Relaxed structures from a DFT study of the 180° domain wall on (11-20) in wurtzite CdS

They can include metastable forms and reference structures, such as a clean host or a free molecule. Learned potentials proposed many of the starting structures, and made any amorphous part.

The unit cell (CdS), relaxed in r2SCAN+rVV10:
{"group": "P6_3mc", "cell": {"a": 4.019, "c": 6.937}, "sites": [["Cd", "2b", "1/3", "2/3", 0.0688], ["S", "2b", "1/3", "2/3", 0.4312]]}

The unit cell (CdS), relaxed in LDA:
{"group": "P6_3mc", "cell": {"a": 3.952, "c": 6.832}, "sites": [["Cd", "2b", "1/3", "2/3", 0.069], ["S", "2b", "1/3", "2/3", 0.431]]}

The unit cell (CdS), relaxed in HSE06:
{"group": "P6_3mc", "cell": {"a": 4.046, "c": 6.958}, "sites": [["Cd", "2b", "1/3", "2/3", 0.0679], ["S", "2b", "1/3", "2/3", 0.4321]]}

The unit cell (CdS), relaxed in r2SCAN:
{"group": "P6_3mc", "cell": {"a": 4.038, "c": 6.959}, "sites": [["Cd", "2b", "1/3", "2/3", 0.0684], ["S", "2b", "1/3", "2/3", 0.4316]]}

The unit cell (CdS), relaxed in PBEsol:
{"group": "P6_3mc", "cell": {"a": 4.001, "c": 6.902}, "sites": [["Cd", "2b", "1/3", "2/3", 0.0686], ["S", "2b", "1/3", "2/3", 0.4314]]}
